Relaxed structures: Cu(001) on Mo2N(100) (anti-anatase structure)

The metal film is strained to fit the substrate, and the learned potential PET-MAD placed it. DFT then relaxed the substrate's upper half and the film's two nearest planes, with the rest of the film rigid.

The substrate's slab alone (32 Mo and 16 N atoms), relaxed in r2SCAN+rVV10:
48
Lattice="0 7.9034 0 -8.4955 0 0 0 0 25.0196" pbc="T T F"
N -6.372 2.104 5.5
N -2.124 2.104 5.5
N -4.247 7.781 5.5
N 0.001 7.781 5.5
Mo -6.37 0.014 5.732
Mo -2.123 0.014 5.732
Mo -4.248 1.969 5.732
Mo 0 1.969 5.732
Mo -6.371 4.14 5.71
Mo -2.123 4.14 5.71
Mo -8.494 5.746 5.711
Mo -4.247 5.746 5.711
Mo -4.248 0.11 7.729
Mo 0 0.11 7.729
Mo -6.372 1.865 7.729
Mo -2.124 1.865 7.729
Mo -4.248 3.841 7.729
Mo 0 3.841 7.729
N -6.372 3.952 7.729
N -2.124 3.952 7.729
N -4.248 5.928 7.729
N 0 5.928 7.729
Mo -6.372 6.038 7.729
Mo -2.124 6.038 7.729
N -4.266 0.023 9.886
N -0.019 0.023 9.886
N -6.353 1.949 9.882
N -2.105 1.949 9.882
Mo -8.485 2.174 9.856
Mo -4.238 2.174 9.856
Mo -6.373 4.042 9.921
Mo -2.126 4.042 9.921
Mo -8.493 5.835 9.919
Mo -4.245 5.835 9.919
Mo -6.381 7.701 9.852
Mo -2.134 7.701 9.852
Mo -8.494 0.207 11.887
Mo -4.246 0.207 11.887
Mo -6.374 1.786 11.881
Mo -2.126 1.786 11.881
Mo -8.492 3.965 11.901
Mo -4.244 3.965 11.901
Mo -6.375 5.924 11.901
Mo -2.127 5.924 11.901
N -6.368 3.823 12.133
N -2.12 3.823 12.133
N -4.251 6.069 12.127
N -0.004 6.069 12.127

The strained film alone (40 Cu atoms), relaxed in r2SCAN+rVV10:
40
Lattice="0 7.9034 0 -8.4955 0 0 0 0 25.0196" pbc="T T F"
Cu -0.252 0.052 14.432
Cu -6.199 0.842 14.432
Cu -3.65 1.632 14.432
Cu -1.101 2.423 14.432
Cu -7.048 3.213 14.432
Cu -4.5 4.003 14.432
Cu -1.951 4.794 14.432
Cu -7.898 5.584 14.432
Cu -5.349 6.374 14.432
Cu -2.801 7.165 14.432
Cu -4.5 0.052 16.087
Cu -1.951 0.842 16.087
Cu -7.898 1.632 16.087
Cu -5.349 2.423 16.087
Cu -2.8 3.213 16.087
Cu -0.252 4.003 16.087
Cu -6.199 4.794 16.087
Cu -3.65 5.584 16.087
Cu -1.101 6.374 16.087
Cu -7.048 7.165 16.087
Cu -0.251 0.052 17.812
Cu -6.197 0.843 17.812
Cu -3.649 1.633 17.812
Cu -1.1 2.423 17.812
Cu -7.047 3.214 17.812
Cu -4.498 4.004 17.812
Cu -1.95 4.794 17.812
Cu -7.896 5.585 17.812
Cu -5.348 6.375 17.812
Cu -2.799 7.165 17.812
Cu -4.498 0.052 19.593
Cu -1.95 0.843 19.593
Cu -7.896 1.633 19.593
Cu -5.348 2.423 19.593
Cu -2.799 3.214 19.593
Cu -0.251 4.004 19.593
Cu -6.197 4.795 19.593
Cu -3.649 5.585 19.593
Cu -1.1 6.375 19.593
Cu -7.047 7.165 19.593
